Relaxed point defects in Mn2Al3Si (P4mm)

Each is one defect in a periodic cell, named by the atoms that it adds and removes. Nearby atoms may have rearranged, and its site needn't be the most stable one. Unless it was free, the lattice is the bulk crystal's, which may come from another functional.

One Mn vacancy (Al54Mn35Si18, net moment 5.3 μB), relaxed in r2SCAN:
107
Lattice="0 9.0497 0 9.0497 0 0 0 0 -17.0462" pbc="T T T"
Mn 2.954 2.954 -17.037
Mn 6.096 2.954 -17.037
Mn 2.954 6.096 -17.037
Mn 6.096 6.096 -17.037
Al 1.411 1.411 -15.714
Al 7.639 1.411 -15.714
Al 1.411 7.639 -15.714
Al 7.639 7.639 -15.714
Al 4.525 1.519 -15.587
Al 1.519 4.525 -15.587
Al 4.525 4.525 -15.642
Al 7.531 4.525 -15.587
Al 4.525 7.531 -15.587
Al 2.969 0 -13.989
Al 6.081 0 -13.989
Al 0 2.969 -13.989
Al 2.989 2.989 -13.999
Al 6.061 2.989 -13.999
Al 0 6.081 -13.989
Al 2.989 6.061 -13.999
Al 6.061 6.061 -13.999
Al 0 0 -13.903
Mn 4.525 1.504 -12.604
Mn 1.504 4.525 -12.604
Mn 4.525 4.525 -12.597
Mn 7.546 4.525 -12.604
Mn 4.525 7.546 -12.604
Mn 1.504 1.504 -12.544
Mn 7.546 1.504 -12.544
Mn 1.504 7.546 -12.544
Mn 7.546 7.546 -12.544
Si 3.028 0 -11.481
Si 6.022 0 -11.481
Si 0 3.028 -11.481
Si 3.022 3.022 -11.503
Si 6.028 3.022 -11.503
Si 0 6.022 -11.481
Si 3.022 6.028 -11.503
Si 6.028 6.028 -11.503
Si 0 0 -11.428
Al 1.52 1.52 -9.958
Al 4.525 1.515 -9.967
Al 7.529 1.52 -9.958
Al 1.515 4.525 -9.967
Al 4.525 4.525 -9.982
Al 7.535 4.525 -9.967
Al 1.52 7.529 -9.958
Al 4.525 7.535 -9.967
Al 7.529 7.529 -9.958
Mn 0 0 -8.517
Mn 3.023 0 -8.517
Mn 6.027 0 -8.517
Mn 0 3.023 -8.517
Mn 3.027 3.027 -8.517
Mn 6.022 3.027 -8.517
Mn 0 6.027 -8.517
Mn 3.027 6.022 -8.517
Mn 6.022 6.022 -8.517
Al 1.519 1.519 -7.059
Al 4.525 1.514 -7.059
Al 7.531 1.519 -7.059
Al 1.514 4.525 -7.059
Al 7.536 4.525 -7.059
Al 1.519 7.531 -7.059
Al 4.525 7.536 -7.059
Al 7.531 7.531 -7.059
Al 4.525 4.525 -7.047
Al 0 0 -5.435
Al 3.026 0 -5.395
Al 6.024 0 -5.395
Al 0 3.026 -5.395
Al 3.022 3.022 -5.38
Al 6.028 3.022 -5.38
Al 0 6.024 -5.395
Al 3.022 6.028 -5.38
Al 6.028 6.028 -5.38
Mn 1.507 1.507 -4.023
Mn 4.525 1.506 -3.988
Mn 7.542 1.507 -4.023
Mn 1.506 4.525 -3.988
Mn 4.525 4.525 -3.987
Mn 7.544 4.525 -3.988
Mn 1.507 7.542 -4.023
Mn 4.525 7.544 -3.988
Mn 7.542 7.542 -4.023
Si 0 0 -2.976
Si 2.997 0 -2.891
Si 6.053 0 -2.891
Si 0 2.997 -2.891
Si 3 3 -2.882
Si 6.049 3 -2.882
Si 3 6.049 -2.882
Si 6.049 6.049 -2.882
Si 0 6.053 -2.891
Al 1.427 1.427 -1.353
Al 7.623 1.427 -1.353
Al 4.525 1.52 -1.427
Al 1.52 4.525 -1.427
Al 4.525 4.525 -1.364
Al 7.53 4.525 -1.427
Al 4.525 7.53 -1.427
Al 1.427 7.623 -1.353
Al 7.623 7.623 -1.353
Mn 3.127 0 -0.004
Mn 5.922 0 -0.004
Mn 0 3.127 -0.004
Mn 0 5.922 -0.004

One Al vacancy (Al53Mn36Si18, net moment 0.6 μB), relaxed in r2SCAN:
107
Lattice="0 9.0497 0 9.0497 0 0 0 0 -17.0462" pbc="T T T"
Mn 0.046 0.046 -17.027
Mn 2.971 0.046 -17.027
Mn 0.046 2.971 -17.027
Mn 2.971 2.971 -17.027
Mn 6.033 6.033 -17.032
Al 4.554 1.508 -15.619
Al 7.512 1.508 -15.619
Al 4.496 4.496 -15.585
Al 7.57 4.496 -15.585
Al 1.508 4.554 -15.619
Al 1.508 7.512 -15.619
Al 4.496 7.57 -15.585
Al 7.57 7.57 -15.585
Al 6.033 0.007 -13.969
Al 0.105 0.105 -14.033
Al 2.912 0.105 -14.033
Al 0.105 2.912 -14.033
Al 2.912 2.912 -14.033
Al 6.033 3.009 -13.969
Al 0.007 6.033 -13.969
Al 3.009 6.033 -13.969
Al 6.033 6.033 -14.005
Mn 4.518 1.508 -12.579
Mn 7.548 1.508 -12.579
Mn 1.508 4.518 -12.579
Mn 4.516 4.516 -12.605
Mn 7.551 4.516 -12.605
Mn 1.508 7.548 -12.579
Mn 4.516 7.551 -12.605
Mn 7.551 7.551 -12.605
Mn 1.508 1.508 -12.469
Si 6.033 0.002 -11.496
Si 3.025 3.025 -11.492
Si 6.033 3.014 -11.496
Si 9.041 3.025 -11.492
Si 0.002 6.033 -11.496
Si 3.014 6.033 -11.496
Si 6.033 6.033 -11.522
Si 3.025 9.041 -11.492
Si 9.041 9.041 -11.492
Al 1.508 1.508 -9.966
Al 4.524 1.508 -9.976
Al 7.543 1.508 -9.976
Al 1.508 4.524 -9.976
Al 4.529 4.529 -9.989
Al 7.538 4.529 -9.989
Al 1.508 7.543 -9.976
Al 4.529 7.538 -9.989
Al 7.538 7.538 -9.989
Mn 3.025 3.025 -8.53
Mn 6.033 3.022 -8.539
Mn 9.041 3.025 -8.53
Mn 3.022 6.033 -8.539
Mn 6.033 6.033 -8.54
Mn 9.044 6.033 -8.539
Mn 3.025 9.041 -8.53
Mn 6.033 9.044 -8.539
Mn 9.041 9.041 -8.53
Al 1.508 1.508 -7.094
Al 4.531 1.508 -7.086
Al 7.535 1.508 -7.086
Al 1.508 4.531 -7.086
Al 4.53 4.53 -7.084
Al 7.537 4.53 -7.084
Al 1.508 7.535 -7.086
Al 4.53 7.537 -7.084
Al 7.537 7.537 -7.084
Al 3.018 3.018 -5.441
Al 6.033 3.018 -5.429
Al 9.048 3.018 -5.441
Al 3.018 6.033 -5.429
Al 6.033 6.033 -5.424
Al 9.048 6.033 -5.429
Al 3.018 9.048 -5.441
Al 6.033 9.048 -5.429
Al 9.048 9.048 -5.441
Mn 1.508 1.508 -4.048
Mn 4.526 1.508 -4.046
Mn 7.54 1.508 -4.046
Mn 1.508 4.526 -4.046
Mn 4.525 4.525 -4.039
Mn 7.541 4.525 -4.039
Mn 1.508 7.54 -4.046
Mn 4.525 7.541 -4.039
Mn 7.541 7.541 -4.039
Si 3.018 3.018 -2.954
Si 9.048 3.018 -2.954
Si 3.018 9.048 -2.954
Si 9.048 9.048 -2.954
Si 6.033 0.003 -2.935
Si 6.033 3.013 -2.935
Si 0.003 6.033 -2.935
Si 3.013 6.033 -2.935
Si 6.033 6.033 -2.933
Al 1.508 1.508 -1.467
Al 4.518 1.508 -1.429
Al 7.549 1.508 -1.429
Al 1.508 4.518 -1.429
Al 4.517 4.517 -1.431
Al 7.55 4.517 -1.431
Al 1.508 7.549 -1.429
Al 4.517 7.55 -1.431
Al 7.55 7.55 -1.431
Mn 6.033 3.041 -0.016
Mn 3.041 6.033 -0.016
Mn 9.026 6.033 -0.016
Mn 6.033 9.026 -0.016

One Si vacancy (Al54Mn36Si17, net moment 4.2 μB), relaxed in r2SCAN:
107
Lattice="0 9.0497 0 9.0497 0 0 0 0 -17.0462" pbc="T T T"
Mn 0 0 -17.039
Mn 2.984 0 -17.029
Mn 6.066 0 -17.029
Mn 0 2.984 -17.029
Mn 0 6.066 -17.029
Al 4.525 4.525 -15.675
Al 1.498 1.498 -15.559
Al 4.525 1.516 -15.627
Al 7.552 1.498 -15.559
Al 1.516 4.525 -15.627
Al 7.533 4.525 -15.627
Al 4.525 7.533 -15.627
Al 1.498 7.552 -15.559
Al 7.552 7.552 -15.559
Al 3.059 0 -13.969
Al 5.991 0 -13.969
Al 0 3.059 -13.969
Al 3.057 3.057 -13.963
Al 5.993 3.057 -13.963
Al 0 5.991 -13.969
Al 3.057 5.993 -13.963
Al 5.993 5.993 -13.963
Al 0 0 -13.812
Mn 1.528 1.528 -12.615
Mn 4.525 1.514 -12.555
Mn 7.522 1.528 -12.615
Mn 1.514 4.525 -12.555
Mn 7.535 4.525 -12.555
Mn 1.528 7.522 -12.615
Mn 4.525 7.535 -12.555
Mn 7.522 7.522 -12.615
Mn 4.525 4.525 -12.519
Si 2.984 0 -11.482
Si 6.066 0 -11.482
Si 0 2.984 -11.482
Si 0 6.066 -11.482
Si 3.007 3.007 -11.426
Si 6.042 3.007 -11.426
Si 3.007 6.042 -11.426
Si 6.042 6.042 -11.426
Al 1.421 1.421 -9.988
Al 7.629 1.421 -9.988
Al 4.525 1.464 -9.954
Al 1.464 4.525 -9.954
Al 7.585 4.525 -9.954
Al 1.421 7.629 -9.988
Al 4.525 7.585 -9.954
Al 7.629 7.629 -9.988
Al 4.525 4.525 -9.945
Mn 2.978 2.978 -8.562
Mn 6.072 2.978 -8.562
Mn 2.978 6.072 -8.562
Mn 6.072 6.072 -8.562
Mn 2.961 0 -8.505
Mn 6.089 0 -8.505
Mn 0 2.961 -8.505
Mn 0 6.089 -8.505
Mn 0 0 -8.36
Al 4.525 1.513 -7.1
Al 1.513 4.525 -7.1
Al 4.525 4.525 -7.147
Al 7.536 4.525 -7.1
Al 4.525 7.536 -7.1
Al 1.526 1.526 -7.019
Al 7.524 1.526 -7.019
Al 1.526 7.524 -7.019
Al 7.524 7.524 -7.019
Al 0 0 -5.445
Al 3.041 0 -5.421
Al 6.009 0 -5.421
Al 0 3.041 -5.421
Al 3.037 3.037 -5.415
Al 6.013 3.037 -5.415
Al 0 6.009 -5.421
Al 3.037 6.013 -5.415
Al 6.013 6.013 -5.415
Mn 1.513 1.513 -4.04
Mn 4.525 1.512 -4.018
Mn 7.536 1.513 -4.04
Mn 1.512 4.525 -4.018
Mn 4.525 4.525 -4
Mn 7.538 4.525 -4.018
Mn 1.513 7.536 -4.04
Mn 4.525 7.538 -4.018
Mn 7.536 7.536 -4.04
Si 0 0 -2.96
Si 3.014 0 -2.936
Si 6.036 0 -2.936
Si 0 3.014 -2.936
Si 3.013 3.013 -2.915
Si 6.037 3.013 -2.915
Si 0 6.036 -2.936
Si 3.013 6.037 -2.915
Si 6.037 6.037 -2.915
Al 1.497 1.497 -1.432
Al 4.525 1.493 -1.417
Al 7.552 1.497 -1.432
Al 1.493 4.525 -1.417
Al 4.525 4.525 -1.414
Al 7.557 4.525 -1.417
Al 1.497 7.552 -1.432
Al 4.525 7.557 -1.417
Al 7.552 7.552 -1.432
Mn 2.994 2.994 -0.006
Mn 6.056 2.994 -0.006
Mn 2.994 6.056 -0.006
Mn 6.056 6.056 -0.006
